Relaxed structures from a DFT study of HfCp(NMe2)3 adsorbed on bare Rh(111)

They can include metastable forms and reference structures, such as a clean host or a free molecule. Learned potentials proposed many of the starting structures, and made any amorphous part.

A slab (C11H23HfN3Rh64), relaxed in r2SCAN+rVV10 with the first 32 atoms held:
102
Lattice="10.7142 0 0 -5.3571 9.2788 0 0 0 30" pbc="T T F"
Rh 0 1.546 5
Rh 2.679 1.546 5
Rh 5.357 1.546 5
Rh 8.036 1.546 5
Rh -1.339 3.866 5
Rh 1.339 3.866 5
Rh 4.018 3.866 5
Rh 6.696 3.866 5
Rh -2.679 6.186 5
Rh 0 6.186 5
Rh 2.679 6.186 5
Rh 5.357 6.186 5
Rh -4.018 8.506 5
Rh -1.339 8.506 5
Rh 1.339 8.506 5
Rh 4.018 8.506 5
Rh 1.339 0.773 7.187
Rh 4.018 0.773 7.187
Rh 6.696 0.773 7.187
Rh 9.375 0.773 7.187
Rh 0 3.093 7.187
Rh 2.679 3.093 7.187
Rh 5.357 3.093 7.187
Rh 8.036 3.093 7.187
Rh -1.339 5.413 7.187
Rh 1.339 5.413 7.187
Rh 4.018 5.413 7.187
Rh 6.696 5.413 7.187
Rh -2.679 7.732 7.187
Rh 0 7.732 7.187
Rh 2.679 7.732 7.187
Rh 5.357 7.732 7.187
Rh -1.344 2.335 9.32
Rh 1.335 2.322 9.322
Rh 4.014 2.313 9.32
Rh 6.693 2.321 9.325
Rh 2.666 4.647 9.319
Rh 5.36 4.646 9.321
Rh -2.671 4.667 9.347
Rh -3.993 6.961 9.346
Rh 1.305 6.959 9.346
Rh 4.014 6.962 9.322
Rh -5.35 9.275 9.316
Rh -2.667 9.257 9.349
Rh -0.02 9.259 9.346
Rh 2.663 9.275 9.318
Rh -0.017 4.669 9.351
Rh -1.344 6.963 9.488
Rh -0.023 1.546 11.47
Rh 8.041 1.543 11.473
Rh 2.658 1.565 11.462
Rh 5.357 1.562 11.462
Rh -1.346 3.841 11.47
Rh 1.341 3.851 11.46
Rh 4.012 3.866 11.463
Rh 6.681 3.852 11.461
Rh 2.688 6.191 11.459
Rh 5.328 6.193 11.458
Rh -4.056 8.53 11.47
Rh 1.353 8.525 11.464
Rh 4.006 8.528 11.466
Rh -2.722 6.169 11.752
Rh 0.033 6.162 11.766
Rh -1.351 8.547 11.781
H 2.801 1.558 13.633
H 5.215 1.556 13.614
H 6.586 4.01 13.644
H 2.619 6.097 13.569
H 5.394 6.088 13.562
H 1.431 4.016 13.673
N -3.216 5.92 13.824
N 0.517 5.924 13.838
H 1.788 7.627 13.941
H 6.226 7.62 13.926
N -1.349 9.102 13.857
H 6.113 0.086 14.05
H -0.3 3.974 14.05
H 8.32 3.97 14.021
H 1.904 0.086 14.062
C 2.839 0.62 14.233
C 5.179 0.621 14.221
C 0.622 4.521 14.244
C 7.395 4.514 14.218
C 1.793 6.559 14.162
C 6.222 6.553 14.15
Hf -1.352 6.964 14.228
H 2.07 6.402 15.213
H 5.948 6.401 15.202
H 2.904 0.932 15.284
H 5.12 0.945 15.269
H 0.886 4.439 15.307
H 7.13 4.419 15.28
H -1.31 4.585 16.5
C -1.339 5.664 16.518
H -3.51 6.105 16.604
H 0.806 6.225 16.619
C -2.497 6.466 16.567
C -0.225 6.529 16.574
C -2.109 7.815 16.59
C -0.689 7.854 16.597
H -2.776 8.659 16.654
H -0.07 8.733 16.67

A slab (C11H23HfN3Rh64), relaxed in r2SCAN+rVV10 with the first 32 atoms held:
102
Lattice="10.7142 0 0 -5.3571 9.2788 0 0 0 30" pbc="T T F"
Rh 0 1.546 5
Rh 2.679 1.546 5
Rh 5.357 1.546 5
Rh 8.036 1.546 5
Rh -1.339 3.866 5
Rh 1.339 3.866 5
Rh 4.018 3.866 5
Rh 6.696 3.866 5
Rh -2.679 6.186 5
Rh 0 6.186 5
Rh 2.679 6.186 5
Rh 5.357 6.186 5
Rh -4.018 8.506 5
Rh -1.339 8.506 5
Rh 1.339 8.506 5
Rh 4.018 8.506 5
Rh 1.339 0.773 7.187
Rh 4.018 0.773 7.187
Rh 6.696 0.773 7.187
Rh 9.375 0.773 7.187
Rh 0 3.093 7.187
Rh 2.679 3.093 7.187
Rh 5.357 3.093 7.187
Rh 8.036 3.093 7.187
Rh -1.339 5.413 7.187
Rh 1.339 5.413 7.187
Rh 4.018 5.413 7.187
Rh 6.696 5.413 7.187
Rh -2.679 7.732 7.187
Rh 0 7.732 7.187
Rh 2.679 7.732 7.187
Rh 5.357 7.732 7.187
Rh 1.336 2.314 9.324
Rh 4.014 2.32 9.323
Rh 6.694 2.335 9.32
Rh 9.372 2.322 9.325
Rh -0.012 4.647 9.321
Rh 2.678 4.644 9.314
Rh 5.364 4.66 9.337
Rh 1.333 6.962 9.32
Rh 4.037 6.961 9.34
Rh -2.696 9.26 9.347
Rh -0.016 9.274 9.325
Rh 2.686 9.276 9.319
Rh -2.692 4.669 9.351
Rh -1.373 6.961 9.351
Rh -5.346 9.261 9.352
Rh 6.69 6.963 9.488
Rh 5.366 1.548 11.478
Rh 8.011 1.544 11.465
Rh -0.027 1.567 11.466
Rh 2.688 1.567 11.469
Rh 3.999 3.841 11.458
Rh 6.681 3.846 11.469
Rh -1.341 3.853 11.465
Rh 1.342 3.876 11.463
Rh 0.016 6.193 11.471
Rh 2.636 6.198 11.453
Rh -1.326 8.521 11.472
Rh 1.333 8.524 11.473
Rh 3.978 8.523 11.474
Rh 5.349 6.193 11.643
Rh -2.633 6.165 11.803
Rh -4.025 8.568 11.803
H 4.072 5.426 12.996
H 2.548 1.67 13.507
H 0.007 6.008 13.512
H 0.207 1.735 13.582
H -1.134 3.962 13.597
H 7.829 3.869 13.933
N -2.098 5.84 13.862
C 4.701 5.836 13.854
N -4.028 9.226 13.861
H 3.441 0.184 13.985
H 9.949 0.284 13.961
H -0.813 7.531 14
C 2.522 0.746 14.145
C 0.174 0.786 14.173
C -1.978 4.417 14.172
C -0.801 6.453 14.153
Hf -3.874 7.073 14.245
H 3.673 7.763 14.246
H 5.844 4.018 14.434
C 4.309 6.973 14.621
C 5.464 4.989 14.716
H 0.187 1.107 15.225
H 2.511 1.128 15.172
H -1.722 4.259 15.231
H -0.481 6.24 15.179
C 4.862 6.852 15.9
C 5.573 5.621 15.961
N -2.925 7.606 16.072
H 1.303 0.084 16.419
H -2 5.736 16.421
H 4.778 7.57 16.703
H 6.114 5.25 16.82
C -2.231 6.668 16.929
C -3.389 8.675 16.932
H -1.289 7.09 17.314
H -2.55 9.258 17.344
H -2.836 6.409 17.815
H -3.945 8.28 17.8

A slab (C11H23HfN3Rh64), relaxed in rev-vdW-DF2 with the first 32 atoms held:
102
Lattice="10.7806 0 0 -5.3903 9.3363 0 0 0 30.186" pbc="T T F"
Rh 0 1.556 5.031
Rh 2.696 1.556 5.031
Rh 5.39 1.556 5.031
Rh 8.086 1.556 5.031
Rh -1.347 3.89 5.031
Rh 1.347 3.89 5.031
Rh 4.043 3.89 5.031
Rh 6.737 3.89 5.031
Rh -2.696 6.224 5.031
Rh 0 6.224 5.031
Rh 2.696 6.224 5.031
Rh 5.39 6.224 5.031
Rh -4.043 8.559 5.031
Rh -1.347 8.559 5.031
Rh 1.347 8.559 5.031
Rh 4.043 8.559 5.031
Rh 1.347 0.778 7.232
Rh 4.043 0.778 7.232
Rh 6.737 0.778 7.232
Rh 9.433 0.778 7.232
Rh 0 3.112 7.232
Rh 2.696 3.112 7.232
Rh 5.39 3.112 7.232
Rh 8.086 3.112 7.232
Rh -1.347 5.447 7.232
Rh 1.347 5.447 7.232
Rh 4.043 5.447 7.232
Rh 6.738 5.447 7.232
Rh -2.696 7.78 7.232
Rh 0 7.78 7.232
Rh 2.696 7.78 7.232
Rh 5.39 7.78 7.232
Rh -1.352 2.349 9.381
Rh 1.341 2.336 9.38
Rh 4.038 2.329 9.378
Rh 6.735 2.336 9.382
Rh -2.688 4.696 9.407
Rh -0.016 4.699 9.413
Rh 2.682 4.676 9.377
Rh 5.392 4.675 9.378
Rh -4.018 7.003 9.41
Rh 1.313 7.002 9.408
Rh 4.038 7.007 9.38
Rh -5.384 9.333 9.38
Rh -2.683 9.316 9.412
Rh -0.021 9.317 9.405
Rh 2.68 9.333 9.379
Rh -1.352 7.007 9.556
Rh -0.021 1.556 11.544
Rh 2.674 1.578 11.53
Rh 5.388 1.573 11.527
Rh 8.09 1.552 11.544
Rh -1.352 3.868 11.54
Rh 1.35 3.876 11.53
Rh 4.034 3.892 11.536
Rh 6.72 3.877 11.526
Rh 2.704 6.227 11.527
Rh 5.358 6.23 11.526
Rh -4.08 8.582 11.547
Rh 1.36 8.573 11.535
Rh 4.031 8.578 11.54
Rh -2.742 6.21 11.822
Rh 0.031 6.201 11.862
Rh -1.363 8.601 11.853
H 5.275 1.55 13.661
H 6.662 4.015 13.682
H 2.625 6.146 13.669
H 5.449 6.115 13.687
H 2.853 1.564 13.773
H 1.426 4.038 13.777
N -3.215 5.936 13.915
N -1.329 9.152 13.948
N 0.517 5.959 13.954
H 6.182 0.066 14.086
H 8.411 3.981 14.062
H 6.295 7.646 14.065
H 1.793 7.671 14.1
H 1.953 0.078 14.18
H -0.31 4.001 14.186
C 5.25 0.612 14.279
C 7.475 4.515 14.274
C 1.8 6.59 14.289
C 6.29 6.568 14.277
Hf -1.358 7.006 14.332
C 2.895 0.611 14.359
C 0.623 4.551 14.364
H 5.225 0.954 15.331
H 7.203 4.379 15.338
H 2.082 6.394 15.341
H 6.04 6.401 15.342
H 2.974 0.893 15.428
H 0.907 4.477 15.433
H -0.974 4.713 16.685
C -1.196 5.777 16.663
H 7.363 5.806 16.71
C -2.483 6.353 16.674
C -0.252 6.841 16.701
C -2.353 7.758 16.659
C -0.964 8.058 16.699
H -3.172 8.473 16.678
H 0.825 6.739 16.774
H -0.522 9.046 16.771

A slab (C11H23HfN3Rh64), relaxed in vdW-DF2 with the first 32 atoms held:
102
Lattice="11.1738 0 0 -5.5869 9.6768 0 0 0 31.287" pbc="T T F"
Rh 0 1.612 5.214
Rh 2.794 1.612 5.214
Rh 5.587 1.612 5.214
Rh 8.381 1.612 5.214
Rh -1.396 4.032 5.214
Rh 1.396 4.032 5.214
Rh 4.19 4.032 5.214
Rh 6.983 4.032 5.214
Rh -2.794 6.451 5.214
Rh 0 6.451 5.214
Rh 2.794 6.451 5.214
Rh 5.587 6.451 5.214
Rh -4.19 8.871 5.214
Rh -1.396 8.871 5.214
Rh 1.396 8.871 5.214
Rh 4.19 8.871 5.214
Rh 1.396 0.806 7.495
Rh 4.19 0.806 7.495
Rh 6.983 0.806 7.495
Rh 9.777 0.806 7.495
Rh 0 3.226 7.495
Rh 2.794 3.226 7.495
Rh 5.587 3.226 7.495
Rh 8.381 3.226 7.495
Rh -1.396 5.645 7.495
Rh 1.396 5.645 7.495
Rh 4.19 5.645 7.495
Rh 6.983 5.645 7.495
Rh -2.794 8.064 7.495
Rh 0 8.064 7.495
Rh 2.794 8.064 7.495
Rh 5.587 8.064 7.495
Rh -1.402 2.438 9.722
Rh 1.389 2.42 9.715
Rh 4.186 2.408 9.711
Rh 6.983 2.42 9.718
Rh 2.778 4.847 9.709
Rh 5.594 4.847 9.71
Rh 4.186 7.265 9.713
Rh -5.577 9.672 9.717
Rh -0.024 9.651 9.748
Rh 2.776 9.674 9.72
Rh -2.781 4.876 9.754
Rh -0.022 4.879 9.758
Rh -4.155 7.26 9.752
Rh 1.354 7.258 9.751
Rh -2.777 9.648 9.752
Rh -1.401 7.268 9.99
Rh 2.781 1.631 11.937
Rh 5.58 1.63 11.936
Rh 1.407 4.018 11.937
Rh 6.961 4.019 11.937
Rh 2.807 6.446 11.93
Rh 5.557 6.449 11.93
Rh -0.019 1.611 11.964
Rh 8.382 1.611 11.97
Rh -1.403 4.007 11.961
Rh 4.185 4.032 11.951
Rh -4.225 8.894 11.961
Rh 1.409 8.888 11.954
Rh 4.181 8.889 11.961
Rh -2.826 6.44 12.359
Rh 0.022 6.433 12.373
Rh -1.408 8.89 12.417
H 2.61 6.43 14.326
H 5.764 6.43 14.335
H 2.945 1.511 14.401
H 5.429 1.509 14.388
H 1.397 4.276 14.421
H 6.977 4.281 14.413
N -3.292 6.215 14.561
N 0.495 6.21 14.566
N -1.401 9.457 14.604
H -4.559 7.939 14.68
H 1.762 7.935 14.688
H 2.067 0.038 14.82
H 6.308 0.034 14.803
H -0.328 4.245 14.789
H 8.704 4.248 14.772
C 1.789 6.87 14.912
C 6.59 6.875 14.912
C 2.991 0.586 14.994
C 5.386 0.584 14.983
C 0.599 4.78 14.985
C 7.778 4.783 14.975
Hf -1.398 7.28 14.979
H 5.334 0.873 16.04
H 7.538 4.704 16.043
H 2.034 6.731 15.971
H 6.353 6.744 15.975
H 3.053 0.872 16.052
H 0.843 4.705 16.052
H -1.371 4.885 17.396
C -1.385 5.964 17.393
C -2.541 6.787 17.435
C -0.251 6.819 17.433
C -2.129 8.14 17.44
C -0.7 8.159 17.44
H -3.558 6.441 17.484
H 0.775 6.5 17.483
H -2.779 8.997 17.508
H -0.071 9.031 17.51
